Relaxed point defects in TaSi2 (P6422)

Each is one defect in a periodic cell, named by the atoms that it adds and removes. Nearby atoms may have rearranged, and its site needn't be the most stable one. Unless it was free, the lattice is the bulk crystal's, which may come from another functional.

Nb in place of one Ta atom (NbSi48Ta23), relaxed in r2SCAN:
72
Lattice="4.7795 8.2783 0 4.7795 -8.2783 0 0 0 -13.1106" pbc="T T T"
Ta 3.586 -6.209 -10.925
Si 6.033 -4.797 -10.926
Si 3.526 -3.481 -10.926
Ta 5.973 -2.07 -10.925
Si 3.64 -0.654 -10.925
Si 8.422 -0.655 -10.926
Si 1.14 0.654 -10.925
Si 5.916 0.655 -10.926
Ta 3.588 2.073 -10.921
Si 6.032 3.483 -10.926
Si 3.527 4.795 -10.926
Ta 5.971 6.206 -10.921
Si 3.527 -4.796 -8.74
Si 6.032 -3.483 -8.74
Ta 3.585 -2.07 -8.739
Si 1.137 -0.656 -8.74
Si 5.916 -0.656 -8.74
Si 3.642 0.656 -8.74
Si 8.422 0.656 -8.74
Ta 1.195 2.07 -8.739
Ta 5.974 2.069 -8.741
Si 3.527 3.483 -8.74
Si 6.032 4.795 -8.74
Ta 3.585 6.209 -8.741
Si 4.779 -6.966 -6.555
Ta 4.779 -4.139 -6.555
Si 2.39 -2.826 -6.555
Si 7.169 -2.826 -6.555
Si 4.78 -1.313 -6.555
Ta 2.39 0 -6.555
Ta 7.169 0 -6.555
Si 4.78 1.313 -6.556
Si 2.39 2.826 -6.555
Si 7.169 2.826 -6.555
Ta 4.779 4.139 -6.556
Si 4.779 6.966 -6.556
Ta 3.585 -6.209 -4.37
Si 6.032 -4.795 -4.371
Si 3.527 -3.483 -4.371
Ta 1.195 -2.07 -4.371
Ta 5.974 -2.069 -4.37
Si 3.642 -0.656 -4.371
Si 8.422 -0.656 -4.37
Si 1.137 0.656 -4.371
Si 5.916 0.656 -4.37
Ta 3.585 2.07 -4.371
Si 6.032 3.483 -4.37
Si 3.527 4.796 -4.37
Ta 5.971 -6.206 -2.189
Si 3.527 -4.795 -2.185
Si 6.032 -3.483 -2.185
Ta 3.588 -2.073 -2.189
Si 1.14 -0.654 -2.185
Si 5.916 -0.655 -2.185
Si 3.64 0.654 -2.185
Si 8.422 0.655 -2.185
Ta 5.973 2.07 -2.186
Si 3.526 3.481 -2.184
Si 6.033 4.797 -2.184
Ta 3.586 6.209 -2.186
Si 4.779 -6.965 -0.001
Ta 4.779 -4.139 0
Si 2.39 -2.824 0
Si 7.169 -2.826 0
Si 4.78 -1.313 -0.001
Nb 2.39 0 0
Ta 7.169 0 0
Si 4.78 1.313 0.001
Si 2.39 2.824 0
Si 7.169 2.826 0
Ta 4.779 4.139 0
Si 4.779 6.965 0.001
